Relaxed structures from a DFT study of As on P's site at the Ga core of the Lomer edge dislocation in GaP (F-43m)

They can include metastable forms and reference structures, such as a clean host or a free molecule. Learned potentials proposed many of the starting structures, and made any amorphous part.

The defect in the dipole's cell (AsGa280P279, charge +1, net moment 1 μB), relaxed in r2SCAN:
560
Lattice="19.1433 -19.3605 -1.9294 19.1434 19.3605 1.9258 0 0 15.4207" pbc="T T T"
Ga 19.167 -17.3 -0.003
P 17.364 -15.865 -0.003
P 21.182 -15.918 -0.003
Ga 19.658 -11.769 -0.004
Ga 23.496 -11.806 -0.003
Ga 15.911 -11.668 -0.003
Ga 12.148 -11.504 -0.002
P 25.491 -10.454 -0.001
P 21.596 -10.389 -0.004
P 10.209 -10.251 -0.001
P 14.08 -10.258 -0.003
P 17.821 -10.332 -0.004
Ga 8.288 -6.417 0
Ga 12.126 -6.416 -0.003
Ga 15.88 -6.304 -0.004
Ga 19.602 -6.223 -0.003
Ga 23.456 -6.209 -0.003
Ga 27.382 -6.127 -0.003
Ga 31.323 -6.127 -0.003
P 10.207 -5.169 -0.001
P 6.459 -5.019 0.001
P 13.955 -5.018 -0.004
P 17.667 -4.84 -0.003
P 21.476 -4.827 -0.003
P 25.36 -4.77 -0.003
P 33.345 -4.771 -0.003
P 29.353 -4.657 -0.003
Ga 8.986 -1.197 -0.001
Ga 11.425 -1.197 -0.002
Ga 5.305 -0.797 0.006
Ga 15.112 -0.798 0.003
Ga 1.46 -0.713 0
Ga 18.958 -0.714 -0.002
Ga 22.839 -0.669 -0.002
Ga 35.866 -0.669 -0.004
Ga 26.787 -0.575 -0.003
Ga 31.918 -0.574 -0.003
P 18.784 -18.645 1.925
Ga 21.397 -14.551 1.924
Ga 17.584 -14.506 1.924
P 23.408 -13.204 1.924
P 19.543 -13.137 1.924
P 15.837 -12.992 1.925
Ga 10.209 -8.962 1.926
Ga 14.074 -8.967 1.925
Ga 17.828 -8.993 1.924
Ga 21.604 -8.999 1.924
Ga 25.486 -9.023 1.926
P 8.272 -7.704 1.928
P 12.145 -7.703 1.925
P 15.948 -7.619 1.924
P 19.695 -7.59 1.924
P 23.533 -7.612 1.925
P 27.42 -7.564 1.925
Ga 10.203 -3.895 1.927
Ga 6.563 -3.712 1.93
Ga 13.85 -3.71 1.923
Ga 17.48 -3.486 1.926
Ga 21.295 -3.452 1.925
Ga 25.229 -3.373 1.925
Ga 33.476 -3.373 1.925
Ga 29.353 -3.224 1.925
P 8.455 -2.437 1.925
P 11.955 -2.44 1.925
P 4.905 -2.131 1.932
P 15.511 -2.131 1.929
P 19.294 -2.064 1.926
P 23.151 -2.031 1.925
P 35.553 -2.031 1.924
P 27.156 -1.927 1.925
P 31.549 -1.927 1.924
Ga 7.857 1.831 1.928
Ga 12.558 1.828 1.927
Ga 3.882 2.014 1.926
Ga 16.535 2.012 1.926
Ga 20.394 2.06 1.926
Ga 24.179 2.12 1.926
Ga 34.526 2.121 1.923
Ga 27.703 2.577 1.925
Ga 31.002 2.577 1.924
P 10.208 2.985 1.94
P 5.989 3.327 1.927
P 14.426 3.325 1.929
P 18.378 3.442 1.927
P 22.197 3.494 1.927
P 25.76 3.774 1.926
P 32.944 3.774 1.924
P 29.352 4.124 1.925
Ga 8.266 7.422 1.931
Ga 12.151 7.422 1.931
Ga 16.064 7.553 1.928
Ga 19.902 7.59 1.928
Ga 23.649 7.691 1.927
Ga 27.413 7.856 1.925
P 10.209 8.882 1.928
P 14.069 8.906 1.929
P 17.964 8.97 1.928
P 21.739 9.027 1.927
P 25.481 9.102 1.926
Ga 19.958 13.137 1.927
Ga 23.679 13.054 1.928
Ga 16.105 13.151 1.927
P 18.085 14.534 1.926
P 21.893 14.52 1.927
Ga 19.168 -17.299 3.852
P 17.365 -15.865 3.852
P 21.183 -15.918 3.852
Ga 19.659 -11.77 3.851
Ga 23.497 -11.806 3.851
Ga 15.912 -11.668 3.852
Ga 12.148 -11.504 3.853
P 25.494 -10.457 3.852
P 21.596 -10.389 3.851
P 10.209 -10.251 3.854
P 14.08 -10.258 3.852
P 17.821 -10.332 3.851
Ga 8.289 -6.418 3.856
Ga 12.125 -6.416 3.853
Ga 15.879 -6.304 3.851
Ga 19.602 -6.223 3.852
Ga 23.455 -6.208 3.852
Ga 27.382 -6.126 3.852
Ga 31.323 -6.127 3.852
P 10.207 -5.17 3.855
P 6.46 -5.02 3.857
P 13.955 -5.018 3.851
P 17.667 -4.84 3.853
P 21.475 -4.826 3.853
P 25.359 -4.77 3.852
P 33.346 -4.77 3.852
P 29.353 -4.656 3.852
Ga 8.987 -1.2 3.854
Ga 11.424 -1.201 3.852
Ga 5.314 -0.789 3.856
Ga 15.102 -0.79 3.853
Ga 1.463 -0.713 3.855
Ga 18.955 -0.714 3.853
Ga 22.837 -0.669 3.853
Ga 35.868 -0.668 3.851
Ga 26.787 -0.575 3.853
Ga 31.919 -0.574 3.852
P 7.423 0.509 3.854
P 12.992 0.505 3.855
P 3.514 0.669 3.854
P 16.903 0.668 3.854
P 20.776 0.715 3.854
P 24.661 0.787 3.854
P 34.044 0.788 3.851
P 28.232 1.297 3.852
P 30.472 1.297 3.852
Ga 10.209 4.452 3.861
Ga 6.155 4.715 3.854
Ga 14.261 4.712 3.856
Ga 18.163 4.808 3.855
Ga 21.977 4.853 3.854
Ga 25.661 5.095 3.853
Ga 33.044 5.095 3.851
Ga 29.352 5.37 3.852
P 8.249 5.969 3.855
P 12.168 5.969 3.855
P 16.151 6.154 3.855
P 20.017 6.222 3.855
P 23.723 6.368 3.854
P 27.419 6.575 3.853
P 31.285 6.576 3.851
Ga 10.209 10.327 3.855
Ga 14.075 10.337 3.856
Ga 17.956 10.36 3.855
Ga 21.731 10.366 3.855
Ga 25.486 10.393 3.854
P 16.028 11.748 3.855
P 23.611 11.74 3.855
P 12.142 11.797 3.855
P 19.865 11.769 3.855
Ga 18.267 15.909 3.854
Ga 22.08 15.874 3.856
P 20.267 17.298 3.853
P 18.784 -18.645 5.78
Ga 21.397 -14.551 5.779
Ga 17.584 -14.506 5.78
P 23.408 -13.204 5.779
P 19.543 -13.137 5.779
P 15.837 -12.992 5.78
Ga 10.209 -8.963 5.782
Ga 14.074 -8.967 5.78
Ga 17.828 -8.993 5.779
Ga 21.604 -9 5.779
Ga 25.487 -9.024 5.778
P 8.272 -7.705 5.783
P 12.145 -7.704 5.78
P 15.948 -7.619 5.779
P 19.696 -7.591 5.779
P 23.533 -7.612 5.779
P 27.42 -7.564 5.779
Ga 10.203 -3.895 5.782
Ga 6.563 -3.712 5.785
Ga 13.85 -3.71 5.778
Ga 17.477 -3.484 5.78
Ga 21.294 -3.452 5.78
Ga 25.229 -3.372 5.78
Ga 33.477 -3.372 5.78
Ga 29.353 -3.224 5.78
P 8.455 -2.436 5.782
P 11.955 -2.439 5.781
P 4.909 -2.126 5.783
P 15.507 -2.127 5.781
P 19.292 -2.063 5.781
P 23.15 -2.031 5.781
P 35.554 -2.031 5.779
P 27.156 -1.927 5.78
P 31.549 -1.927 5.78
Ga 7.862 1.83 5.782
Ga 12.553 1.827 5.782
Ga 3.884 2.015 5.782
Ga 16.532 2.014 5.782
Ga 20.393 2.06 5.782
Ga 24.178 2.12 5.781
Ga 34.527 2.121 5.778
Ga 27.703 2.577 5.78
Ga 31.002 2.577 5.78
P 10.209 2.981 5.782
P 5.993 3.327 5.781
P 14.423 3.324 5.783
P 18.377 3.441 5.782
P 22.196 3.494 5.782
P 25.76 3.774 5.781
P 32.944 3.774 5.779
P 29.352 4.125 5.78
Ga 8.27 7.417 5.781
Ga 12.147 7.416 5.782
Ga 16.063 7.552 5.783
Ga 19.902 7.589 5.783
Ga 23.649 7.691 5.782
Ga 27.413 7.856 5.78
P 10.209 8.881 5.782
P 14.067 8.903 5.782
P 17.964 8.969 5.783
P 21.739 9.027 5.782
P 25.481 9.102 5.782
Ga 19.958 13.137 5.783
Ga 23.68 13.054 5.783
Ga 16.106 13.152 5.782
P 18.086 14.535 5.782
P 21.893 14.52 5.783
Ga 19.167 -17.3 7.708
P 17.364 -15.865 7.707
P 21.182 -15.918 7.707
Ga 19.658 -11.769 7.706
Ga 23.496 -11.806 7.706
Ga 15.911 -11.668 7.707
Ga 12.148 -11.504 7.708
P 25.491 -10.454 7.705
P 21.596 -10.389 7.706
P 10.209 -10.251 7.709
P 14.08 -10.258 7.707
P 17.821 -10.332 7.707
Ga 8.289 -6.418 7.71
Ga 12.125 -6.416 7.708
Ga 15.879 -6.304 7.706
Ga 19.602 -6.223 7.706
Ga 23.456 -6.209 7.707
Ga 27.382 -6.127 7.707
Ga 31.323 -6.127 7.707
P 10.207 -5.17 7.709
P 6.46 -5.02 7.712
P 13.955 -5.019 7.706
P 17.667 -4.84 7.706
P 21.475 -4.827 7.707
P 25.359 -4.771 7.707
P 33.345 -4.771 7.707
P 29.353 -4.657 7.707
Ga 8.987 -1.2 7.711
Ga 11.424 -1.201 7.709
Ga 5.314 -0.789 7.71
Ga 15.102 -0.79 7.708
Ga 1.463 -0.713 7.71
Ga 18.955 -0.714 7.708
Ga 22.837 -0.669 7.708
Ga 35.868 -0.668 7.707
Ga 26.787 -0.575 7.708
Ga 31.919 -0.574 7.707
P 7.424 0.509 7.709
P 12.993 0.505 7.709
P 3.514 0.669 7.709
P 16.903 0.668 7.709
P 20.776 0.715 7.709
P 24.661 0.787 7.709
P 34.044 0.788 7.706
P 28.232 1.297 7.707
P 30.472 1.297 7.707
Ga 10.208 4.452 7.702
Ga 6.155 4.715 7.708
Ga 14.261 4.712 7.709
Ga 18.163 4.808 7.71
Ga 21.977 4.853 7.709
Ga 25.661 5.095 7.708
Ga 33.044 5.095 7.706
Ga 29.352 5.37 7.707
P 8.249 5.969 7.708
P 12.168 5.969 7.709
P 16.151 6.154 7.71
P 20.017 6.222 7.71
P 23.723 6.368 7.709
P 27.419 6.576 7.708
P 31.285 6.576 7.707
Ga 10.209 10.327 7.709
Ga 14.074 10.337 7.708
Ga 17.956 10.359 7.71
Ga 21.731 10.366 7.71
Ga 25.486 10.392 7.709
P 16.027 11.748 7.709
P 23.612 11.74 7.71
P 12.142 11.797 7.709
P 19.864 11.768 7.71
Ga 18.267 15.909 7.709
Ga 22.082 15.877 7.71
P 20.268 17.298 7.708
P 18.781 -18.645 9.635
Ga 21.396 -14.551 9.634
Ga 17.583 -14.506 9.635
P 23.408 -13.204 9.634
P 19.542 -13.136 9.634
P 15.837 -12.991 9.635
Ga 10.209 -8.962 9.637
Ga 14.074 -8.967 9.635
Ga 17.828 -8.993 9.634
Ga 21.604 -9 9.634
Ga 25.488 -9.026 9.635
P 8.272 -7.704 9.638
P 12.145 -7.703 9.636
P 15.948 -7.619 9.634
P 19.696 -7.59 9.634
P 23.534 -7.613 9.634
P 27.42 -7.564 9.635
Ga 10.203 -3.895 9.636
Ga 6.563 -3.712 9.64
Ga 13.85 -3.71 9.634
Ga 17.48 -3.486 9.633
Ga 21.295 -3.453 9.635
Ga 25.229 -3.373 9.635
Ga 33.476 -3.373 9.635
Ga 29.353 -3.224 9.635
P 8.455 -2.437 9.638
P 11.955 -2.44 9.638
P 4.904 -2.131 9.634
P 15.511 -2.131 9.632
P 19.294 -2.064 9.635
P 23.151 -2.032 9.635
P 35.553 -2.031 9.634
P 27.156 -1.927 9.635
P 31.549 -1.927 9.635
Ga 7.857 1.832 9.636
Ga 12.557 1.828 9.636
Ga 3.881 2.014 9.637
Ga 16.535 2.012 9.637
Ga 20.394 2.06 9.637
Ga 24.179 2.12 9.636
Ga 34.526 2.121 9.634
Ga 27.703 2.577 9.635
Ga 31.002 2.577 9.635
P 10.208 2.985 9.624
P 5.989 3.328 9.635
P 14.426 3.324 9.637
P 18.378 3.441 9.637
P 22.197 3.494 9.637
P 25.76 3.774 9.636
P 32.944 3.775 9.634
P 29.352 4.125 9.635
Ga 8.266 7.421 9.633
Ga 12.151 7.422 9.632
Ga 16.064 7.552 9.637
Ga 19.902 7.589 9.637
Ga 23.649 7.691 9.637
Ga 27.413 7.856 9.636
P 10.209 8.882 9.636
P 14.069 8.906 9.635
P 17.964 8.969 9.638
P 21.739 9.027 9.638
P 25.481 9.102 9.637
Ga 19.957 13.137 9.637
Ga 23.679 13.054 9.638
Ga 16.105 13.151 9.637
P 18.085 14.534 9.637
P 21.893 14.519 9.636
Ga 10.211 4.482 11.524
Ga 19.162 -17.3 11.563
P 17.361 -15.865 11.562
P 21.174 -15.917 11.562
Ga 19.658 -11.769 11.562
Ga 23.497 -11.807 11.562
Ga 15.911 -11.668 11.563
Ga 12.148 -11.504 11.564
P 25.494 -10.458 11.562
P 21.597 -10.389 11.562
P 10.209 -10.251 11.564
P 14.08 -10.258 11.563
P 17.821 -10.332 11.562
Ga 8.289 -6.417 11.566
Ga 12.126 -6.415 11.563
Ga 15.88 -6.304 11.561
Ga 19.602 -6.223 11.562
Ga 23.456 -6.209 11.562
Ga 27.382 -6.127 11.562
Ga 31.323 -6.128 11.563
P 10.207 -5.169 11.565
P 6.459 -5.019 11.567
P 13.955 -5.018 11.562
P 17.667 -4.84 11.562
P 21.476 -4.827 11.563
P 25.36 -4.771 11.562
P 33.345 -4.771 11.563
P 29.353 -4.657 11.563
Ga 8.986 -1.197 11.566
Ga 11.424 -1.197 11.564
Ga 5.304 -0.797 11.56
Ga 15.111 -0.797 11.558
Ga 1.459 -0.713 11.565
Ga 18.958 -0.714 11.563
Ga 22.839 -0.669 11.563
Ga 35.866 -0.669 11.562
Ga 26.787 -0.575 11.563
Ga 31.918 -0.575 11.562
P 7.404 0.495 11.553
P 13.011 0.493 11.555
P 3.509 0.667 11.564
P 16.908 0.666 11.564
P 20.779 0.715 11.564
P 24.663 0.787 11.564
P 34.042 0.788 11.561
P 28.232 1.297 11.563
P 30.472 1.297 11.562
Ga 6.153 4.713 11.562
Ga 14.265 4.71 11.564
Ga 18.165 4.808 11.565
Ga 21.978 4.853 11.565
Ga 25.661 5.095 11.563
Ga 33.043 5.095 11.562
Ga 29.352 5.37 11.563
P 8.245 5.976 11.557
P 12.175 5.978 11.558
P 16.153 6.155 11.565
P 20.019 6.223 11.565
P 23.724 6.368 11.564
P 27.42 6.576 11.563
P 31.285 6.576 11.562
Ga 10.209 10.326 11.564
Ga 14.073 10.335 11.565
Ga 17.956 10.359 11.565
Ga 21.731 10.366 11.565
Ga 25.486 10.393 11.565
P 16.027 11.747 11.565
P 23.611 11.74 11.565
P 12.141 11.796 11.564
P 19.864 11.769 11.565
Ga 18.266 15.908 11.564
Ga 22.079 15.874 11.563
P 20.266 17.297 11.563
P 18.782 -18.645 13.491
Ga 21.395 -14.551 13.49
Ga 17.583 -14.506 13.49
P 23.407 -13.203 13.49
P 19.542 -13.136 13.49
P 15.837 -12.991 13.49
Ga 10.209 -8.962 13.492
Ga 14.074 -8.967 13.49
Ga 17.828 -8.993 13.489
Ga 21.604 -9 13.489
Ga 25.488 -9.025 13.49
P 8.272 -7.704 13.493
P 12.145 -7.703 13.491
P 15.948 -7.619 13.489
P 19.696 -7.59 13.49
P 23.534 -7.613 13.49
P 27.42 -7.564 13.49
Ga 10.203 -3.894 13.492
Ga 6.562 -3.711 13.495
Ga 13.85 -3.709 13.489
Ga 17.479 -3.485 13.49
Ga 21.295 -3.453 13.49
Ga 25.229 -3.373 13.49
Ga 33.476 -3.373 13.49
Ga 29.353 -3.224 13.49
P 8.455 -2.436 13.492
P 11.956 -2.438 13.492
P 4.905 -2.128 13.493
P 15.511 -2.129 13.491
P 19.294 -2.064 13.491
P 23.151 -2.032 13.491
P 35.553 -2.031 13.489
P 27.157 -1.927 13.49
P 31.549 -1.927 13.49
Ga 7.796 1.797 13.491
Ga 12.612 1.796 13.493
Ga 3.871 2.014 13.492
Ga 16.545 2.013 13.492
Ga 20.398 2.059 13.492
Ga 24.18 2.12 13.492
Ga 34.525 2.121 13.489
Ga 27.703 2.577 13.49
Ga 31.001 2.577 13.49
As 10.205 2.947 13.492
P 5.971 3.329 13.491
P 14.443 3.325 13.493
P 18.385 3.442 13.493
P 22.199 3.495 13.492
P 25.761 3.775 13.491
P 32.943 3.775 13.489
P 29.352 4.125 13.49
Ga 8.271 7.417 13.491
Ga 12.146 7.417 13.493
Ga 16.063 7.552 13.493
Ga 19.902 7.589 13.493
Ga 23.649 7.691 13.492
Ga 27.413 7.856 13.491
P 10.209 8.882 13.492
P 14.067 8.902 13.492
P 17.964 8.969 13.493
P 21.739 9.027 13.493
P 25.481 9.102 13.492
Ga 19.958 13.137 13.492
Ga 23.679 13.054 13.493
Ga 16.105 13.151 13.492
P 18.085 14.534 13.492
P 21.893 14.52 13.492
P 7.405 0.496 15.43
P 13.012 0.492 15.431
P 3.509 0.667 15.42
P 16.908 0.666 15.42
P 20.779 0.714 15.419
P 24.663 0.787 15.419
P 34.043 0.788 15.417
P 28.232 1.297 15.418
P 30.472 1.297 15.418
Ga 6.152 4.713 15.421
Ga 14.263 4.71 15.422
Ga 18.165 4.808 15.42
Ga 21.978 4.853 15.42
Ga 25.661 5.095 15.419
Ga 33.043 5.095 15.417
Ga 29.352 5.37 15.418
P 8.242 5.978 15.426
P 12.173 5.976 15.427
P 16.152 6.155 15.421
P 20.018 6.223 15.421
P 23.724 6.369 15.42
P 27.419 6.576 15.419
P 31.285 6.576 15.417
Ga 10.209 10.326 15.421
Ga 14.074 10.335 15.42
Ga 17.956 10.359 15.421
Ga 21.731 10.366 15.421
Ga 25.486 10.393 15.42
P 16.027 11.747 15.42
P 23.611 11.74 15.421
P 12.141 11.796 15.42
P 19.864 11.769 15.42
Ga 18.266 15.908 15.419
Ga 22.081 15.876 15.42
P 20.266 17.297 15.419
Ga 10.206 4.482 15.461
